Relaxed structures from a DFT study of a neutral N atom on Si's site in clean Si(001)-2×1

They can include metastable forms and reference structures, such as a clean host or a free molecule. Learned potentials proposed many of the starting structures, and made any amorphous part.

A slab (H32NSi223, net moment 1 μB), relaxed in r2SCAN+rVV10 with the first 64 atoms held:
256
Lattice="15.3748 0 0 0 15.3748 0 0 0 32.5" pbc="T T F"
H 1.133 1.922 6
H 2.711 1.922 6
H 4.977 1.922 6
H 6.554 1.922 6
H 8.82 1.922 6
H 10.398 1.922 6
H 12.664 1.922 6
H 14.242 1.922 6
H 1.133 5.766 6
H 2.711 5.766 6
H 4.977 5.766 6
H 6.554 5.766 6
H 8.82 5.766 6
H 10.398 5.766 6
H 12.664 5.766 6
H 14.242 5.766 6
H 1.133 9.609 6
H 2.711 9.609 6
H 4.977 9.609 6
H 6.554 9.609 6
H 8.82 9.609 6
H 10.398 9.609 6
H 12.664 9.609 6
H 14.242 9.609 6
H 1.133 13.453 6
H 2.711 13.453 6
H 4.977 13.453 6
H 6.554 13.453 6
H 8.82 13.453 6
H 10.398 13.453 6
H 12.664 13.453 6
H 14.242 13.453 6
Si 0 1.922 6.968
Si 3.844 1.922 6.968
Si 7.687 1.922 6.968
Si 11.531 1.922 6.968
Si 0 5.766 6.968
Si 3.844 5.766 6.968
Si 7.687 5.766 6.968
Si 11.531 5.766 6.968
Si 0 9.609 6.968
Si 3.844 9.609 6.968
Si 7.687 9.609 6.968
Si 11.531 9.609 6.968
Si 0 13.453 6.968
Si 3.844 13.453 6.968
Si 7.687 13.453 6.968
Si 11.531 13.453 6.968
Si 0 0 8.327
Si 3.844 0 8.327
Si 7.687 0 8.327
Si 11.531 0 8.327
Si 0 3.844 8.327
Si 3.844 3.844 8.327
Si 7.687 3.844 8.327
Si 11.531 3.844 8.327
Si 0 7.687 8.327
Si 3.844 7.687 8.327
Si 7.687 7.687 8.327
Si 11.531 7.687 8.327
Si 0 11.531 8.327
Si 3.844 11.531 8.327
Si 7.687 11.531 8.327
Si 11.531 11.531 8.327
Si 1.925 0 9.675
Si 5.774 0 9.691
Si 9.609 0 9.681
Si 13.456 0 9.685
Si 1.922 3.839 9.671
Si 13.455 3.844 9.683
Si 5.776 3.85 9.689
Si 9.588 3.892 9.72
Si 1.922 7.687 9.672
Si 5.756 7.688 9.669
Si 9.616 7.687 9.672
Si 13.454 7.687 9.682
Si 1.922 11.536 9.671
Si 5.776 11.525 9.689
Si 9.588 11.483 9.72
Si 13.455 11.53 9.683
Si 1.939 1.921 11.026
Si 5.789 1.931 11.044
Si 9.622 1.938 11.026
Si 13.467 1.923 11.042
Si 1.912 5.761 11.014
Si 5.765 5.785 11.042
Si 13.446 5.767 11.04
Si 1.912 9.614 11.014
Si 5.765 9.59 11.042
Si 13.446 9.607 11.04
Si 5.789 13.444 11.044
Si 9.621 13.437 11.026
Si 1.939 13.453 11.026
Si 13.467 13.452 11.042
Si 9.545 5.849 11.116
Si 9.545 9.526 11.116
Si 0.027 1.921 12.387
Si 3.857 1.925 12.386
Si 11.538 1.928 12.389
Si 7.721 1.994 12.394
Si 0.01 5.764 12.383
Si 3.827 5.766 12.364
Si 11.522 5.778 12.396
Si 0.01 9.61 12.383
Si 3.827 9.61 12.364
Si 11.522 9.598 12.396
Si 7.721 13.38 12.394
Si 11.538 13.448 12.389
Si 0.027 13.453 12.387
Si 3.857 13.45 12.386
Si 7.589 6.093 12.51
Si 7.59 9.282 12.51
N 7.271 7.688 13.379
Si 0.037 0 13.742
Si 3.858 0 13.737
Si 7.73 0 13.728
Si 11.541 0 13.74
Si 0.045 3.844 13.74
Si 3.867 3.852 13.733
Si 11.548 3.851 13.745
Si 7.727 3.997 13.739
Si 0.07 7.687 13.735
Si 3.892 7.688 13.708
Si 7.727 11.377 13.739
Si 0.045 11.53 13.74
Si 3.867 11.524 13.733
Si 11.548 11.524 13.745
Si 11.581 7.688 13.756
Si 6.022 7.687 14.726
Si 1.952 0 15.121
Si 5.801 0 15.057
Si 9.635 0 15.121
Si 13.478 0 15.07
Si 1.963 3.846 15.117
Si 5.81 3.844 15.061
Si 13.491 3.845 15.07
Si 9.641 3.865 15.123
Si 1.991 7.687 15.109
Si 13.52 7.687 15.078
Si 1.963 11.529 15.117
Si 5.81 11.53 15.061
Si 9.641 11.51 15.123
Si 13.491 11.529 15.07
Si 9.781 7.687 15.226
Si 5.91 5.84 16.274
Si 5.909 9.534 16.275
Si 5.816 1.921 16.401
Si 13.494 1.923 16.414
Si 13.519 5.765 16.417
Si 13.519 9.61 16.418
Si 5.817 13.454 16.401
Si 13.494 13.452 16.413
Si 1.966 1.924 16.485
Si 9.646 1.929 16.479
Si 1.991 5.772 16.477
Si 9.695 5.756 16.52
Si 1.991 9.602 16.477
Si 9.694 9.618 16.52
Si 9.646 13.445 16.479
Si 1.966 13.451 16.485
Si 4.007 5.814 17.715
Si 4.006 9.56 17.715
Si 0.007 1.924 17.805
Si 3.937 1.923 17.792
Si 7.694 1.922 17.803
Si 11.612 1.926 17.804
Si 0.033 5.768 17.806
Si 7.711 5.775 17.784
Si 11.655 5.759 17.831
Si 0.033 9.607 17.806
Si 7.71 9.601 17.784
Si 11.654 9.614 17.831
Si 11.612 13.448 17.804
Si 0.007 13.452 17.805
Si 3.938 13.45 17.792
Si 7.694 13.453 17.803
Si 3.987 -0.001 19.149
Si 3.972 3.879 19.101
Si 7.661 3.853 19.146
Si 4.006 7.687 19.132
Si 3.972 11.495 19.101
Si 7.661 11.522 19.146
Si 0.019 0 19.161
Si 7.707 0 19.16
Si 11.664 0 19.156
Si 11.635 3.836 19.179
Si 15.357 3.846 19.16
Si 0.032 7.687 19.166
Si 7.719 7.687 19.153
Si 11.685 7.687 19.175
Si 11.634 11.538 19.179
Si 15.357 11.529 19.16
Si 2.015 0 20.384
Si 9.694 0 20.396
Si 9.635 3.849 20.391
Si 1.983 3.862 20.355
Si 2.033 7.687 20.378
Si 9.703 7.687 20.397
Si 1.983 11.512 20.355
Si 9.634 11.526 20.391
Si 5.851 0 20.629
Si 13.537 0.001 20.633
Si 13.495 3.84 20.646
Si 5.798 3.851 20.618
Si 5.862 7.688 20.624
Si 13.552 7.687 20.646
Si 5.798 11.523 20.618
Si 13.495 11.534 20.645
Si 2.001 1.936 21.697
Si 9.667 1.925 21.723
Si 1.996 5.766 21.714
Si 9.671 5.766 21.729
Si 1.996 9.609 21.713
Si 9.671 9.608 21.729
Si 2.001 13.439 21.696
Si 9.667 13.449 21.724
Si 5.827 1.928 22.021
Si 13.521 1.918 22.041
Si 5.831 5.767 22.028
Si 13.519 5.764 22.046
Si 5.831 9.608 22.028
Si 13.519 9.611 22.044
Si 5.828 13.446 22.022
Si 13.52 13.457 22.04
Si 3.798 1.823 23.257
Si 11.479 1.819 23.271
Si 0.194 2.033 23.253
Si 7.857 2.031 23.267
Si 0.187 5.656 23.266
Si 7.859 5.658 23.273
Si 3.801 5.874 23.268
Si 11.482 5.873 23.279
Si 3.8 9.503 23.268
Si 11.482 9.503 23.278
Si 0.187 9.716 23.265
Si 7.86 9.716 23.274
Si 0.193 13.34 23.252
Si 7.857 13.341 23.268
Si 3.797 13.552 23.257
Si 11.48 13.559 23.271
Si 1.077 -0.001 23.984
Si 8.732 -0.001 24.002
Si 2.917 3.848 24.006
Si 10.594 3.845 24.011
Si 1.07 7.686 24
Si 8.738 7.687 24.013
Si 2.913 11.528 24.004
Si 10.598 11.531 24.012
Si 3.288 0 24.702
Si 10.953 0.001 24.721
Si 0.697 3.841 24.725
Si 8.372 3.842 24.73
Si 3.288 7.688 24.724
Si 10.959 7.688 24.734
Si 0.693 11.532 24.724
Si 8.376 11.531 24.731

A slab (H32NSi223, net moment 1 μB), relaxed in r2SCAN+rVV10 with the first 64 atoms held:
256
Lattice="15.3748 0 0 0 15.3748 0 0 0 32.5" pbc="T T F"
H 1.133 1.922 6
H 2.711 1.922 6
H 4.977 1.922 6
H 6.554 1.922 6
H 8.82 1.922 6
H 10.398 1.922 6
H 12.664 1.922 6
H 14.242 1.922 6
H 1.133 5.766 6
H 2.711 5.766 6
H 4.977 5.766 6
H 6.554 5.766 6
H 8.82 5.766 6
H 10.398 5.766 6
H 12.664 5.766 6
H 14.242 5.766 6
H 1.133 9.609 6
H 2.711 9.609 6
H 4.977 9.609 6
H 6.554 9.609 6
H 8.82 9.609 6
H 10.398 9.609 6
H 12.664 9.609 6
H 14.242 9.609 6
H 1.133 13.453 6
H 2.711 13.453 6
H 4.977 13.453 6
H 6.554 13.453 6
H 8.82 13.453 6
H 10.398 13.453 6
H 12.664 13.453 6
H 14.242 13.453 6
Si 0 1.922 6.968
Si 3.844 1.922 6.968
Si 7.687 1.922 6.968
Si 11.531 1.922 6.968
Si 0 5.766 6.968
Si 3.844 5.766 6.968
Si 7.687 5.766 6.968
Si 11.531 5.766 6.968
Si 0 9.609 6.968
Si 3.844 9.609 6.968
Si 7.687 9.609 6.968
Si 11.531 9.609 6.968
Si 0 13.453 6.968
Si 3.844 13.453 6.968
Si 7.687 13.453 6.968
Si 11.531 13.453 6.968
Si 0 0 8.327
Si 3.844 0 8.327
Si 7.687 0 8.327
Si 11.531 0 8.327
Si 0 3.844 8.327
Si 3.844 3.844 8.327
Si 7.687 3.844 8.327
Si 11.531 3.844 8.327
Si 0 7.687 8.327
Si 3.844 7.687 8.327
Si 7.687 7.687 8.327
Si 11.531 7.687 8.327
Si 0 11.531 8.327
Si 3.844 11.531 8.327
Si 7.687 11.531 8.327
Si 11.531 11.531 8.327
Si 1.926 0.009 9.687
Si 5.764 0.001 9.685
Si 9.611 0.002 9.677
Si 13.449 0.008 9.694
Si 1.924 3.845 9.681
Si 5.766 3.844 9.685
Si 9.609 3.844 9.677
Si 13.451 3.845 9.688
Si 1.924 7.686 9.681
Si 5.766 7.687 9.685
Si 9.609 7.687 9.677
Si 13.451 7.686 9.689
Si 1.926 11.522 9.687
Si 5.764 11.53 9.685
Si 9.61 11.53 9.678
Si 13.449 11.523 9.693
Si 5.764 1.925 11.045
Si 9.61 1.925 11.031
Si 1.926 5.765 11.037
Si 5.767 5.765 11.044
Si 9.608 5.766 11.029
Si 5.764 9.607 11.045
Si 9.61 9.606 11.031
Si 1.921 13.453 11.028
Si 5.764 13.453 11.041
Si 9.611 13.453 11.026
Si 13.453 13.453 11.043
Si 1.935 1.937 11.052
Si 13.44 1.935 11.064
Si 13.449 5.765 11.05
Si 1.935 9.594 11.052
Si 13.441 9.596 11.063
Si 0.007 1.927 12.398
Si 3.859 1.948 12.428
Si 7.695 1.916 12.387
Si 11.5 1.945 12.425
Si 0.008 5.765 12.393
Si 3.844 5.765 12.402
Si 7.697 5.765 12.392
Si 11.514 5.765 12.401
Si 0.007 9.603 12.398
Si 3.859 9.584 12.428
Si 7.695 9.614 12.386
Si 11.501 9.588 12.424
Si 0.008 13.453 12.391
Si 3.835 13.454 12.389
Si 7.696 13.453 12.385
Si 11.522 13.453 12.39
Si 0.008 0.001 13.747
Si 3.827 0.002 13.747
Si 11.513 0.001 13.748
Si 7.704 3.838 13.74
Si 7.697 7.692 13.741
Si 0.015 11.53 13.746
Si 3.834 11.53 13.747
Si 7.705 11.533 13.742
Si 11.52 11.531 13.749
Si 7.697 15.372 13.744
Si 0.014 3.85 13.753
Si 3.872 3.884 13.804
Si 11.488 3.881 13.8
Si 3.865 7.647 13.803
Si 0.008 7.68 13.754
Si 11.483 7.652 13.797
Si 1.917 0.001 15.128
Si 13.447 0.002 15.076
Si 1.93 3.847 15.134
Si 13.45 3.849 15.085
Si 1.924 7.684 15.134
Si 13.441 7.682 15.084
Si 1.925 11.53 15.127
Si 5.772 11.536 15.066
Si 9.612 11.536 15.125
Si 13.456 11.53 15.075
Si 5.763 15.371 15.069
Si 9.604 15.371 15.126
Si 5.841 3.883 15.15
Si 9.545 3.875 15.198
Si 5.83 7.644 15.151
Si 9.54 7.658 15.194
Si 5.767 1.918 16.413
Si 13.451 1.923 16.422
Si 13.399 5.766 16.425
Si 5.764 9.614 16.407
Si 13.451 9.608 16.421
Si 5.762 13.452 16.413
Si 13.452 13.453 16.417
Si 1.921 1.922 16.495
Si 9.611 1.917 16.493
Si 1.962 5.765 16.491
Si 1.92 9.608 16.494
Si 9.611 9.615 16.491
Si 1.918 13.453 16.491
Si 9.609 13.453 16.496
Si 6.039 5.763 16.614
Si 9.345 5.768 16.664
Si 3.884 1.925 17.807
Si 11.57 1.927 17.817
Si 15.335 1.923 17.813
Si 7.65 2.016 17.787
Si 3.972 5.763 17.82
N 7.652 5.769 17.781
Si 11.474 5.766 17.832
Si 15.33 5.767 17.808
Si 7.646 9.515 17.779
Si 3.884 9.606 17.804
Si 11.569 9.606 17.815
Si 15.334 9.608 17.812
Si 3.879 13.451 17.805
Si 7.643 13.452 17.799
Si 11.571 13.454 17.811
Si 15.333 13.454 17.809
Si 7.631 4.117 18.965
Si 7.663 7.413 18.953
Si 7.652 0.044 19.149
Si 7.606 11.482 19.144
Si 3.922 0 19.157
Si 11.613 0.001 19.168
Si 15.34 -0.001 19.165
Si 3.869 3.848 19.161
Si 11.571 3.848 19.175
Si 15.294 3.85 19.16
Si 3.914 7.681 19.156
Si 11.614 7.684 19.172
Si 15.338 7.683 19.163
Si 3.876 11.528 19.158
Si 11.568 11.531 19.166
Si 15.294 11.532 19.163
Si 9.545 3.918 20.327
Si 9.587 7.611 20.31
Si 9.628 0.004 20.386
Si 1.887 3.849 20.402
Si 1.944 7.677 20.399
Si 1.893 11.527 20.398
Si 9.572 11.529 20.381
Si 1.95 15.372 20.398
Si 5.778 3.921 20.54
Si 5.835 7.608 20.534
Si 5.8 0.007 20.612
Si 13.485 -0.001 20.639
Si 13.434 3.853 20.64
Si 13.487 7.68 20.64
Si 5.744 11.522 20.61
Si 13.428 11.53 20.637
Si 9.552 9.571 21.639
Si 1.915 1.923 21.718
Si 9.548 1.958 21.652
Si 1.919 5.764 21.736
Si 9.61 5.769 21.74
Si 1.914 9.603 21.717
Si 1.93 13.449 21.725
Si 9.598 13.453 21.718
Si 5.799 1.966 21.948
Si 5.798 9.564 21.948
Si 13.461 1.928 22.025
Si 5.762 5.768 22.021
Si 13.459 5.767 22.048
Si 13.448 9.604 22.027
Si 5.776 13.451 22.006
Si 13.466 13.451 22.04
Si 3.761 1.855 23.202
Si 11.387 1.862 23.186
Si 7.789 2.044 23.23
Si 3.757 9.475 23.205
Si 11.372 9.477 23.183
Si 7.793 9.676 23.218
Si 3.754 13.564 23.242
Si 11.418 13.554 23.247
Si 0.117 2.027 23.272
Si 0.117 5.658 23.285
Si 7.787 5.652 23.265
Si 3.736 5.882 23.263
Si 11.422 5.886 23.275
Si 0.111 9.704 23.266
Si 0.132 13.345 23.273
Si 7.79 13.346 23.251
Si 10.528 11.518 23.943
Si 1.015 0.004 23.989
Si 8.647 0.009 23.958
Si 2.87 3.854 23.986
Si 10.514 3.868 23.972
Si 1.005 7.685 24
Si 8.677 7.668 23.99
Si 2.91 11.518 23.953
Si 10.869 0.041 24.622
Si 3.255 0.029 24.67
Si 0.653 3.837 24.727
Si 8.3 3.837 24.716
Si 3.234 7.701 24.71
Si 10.897 7.711 24.713
Si 0.694 11.516 24.7
Si 8.318 11.5 24.656
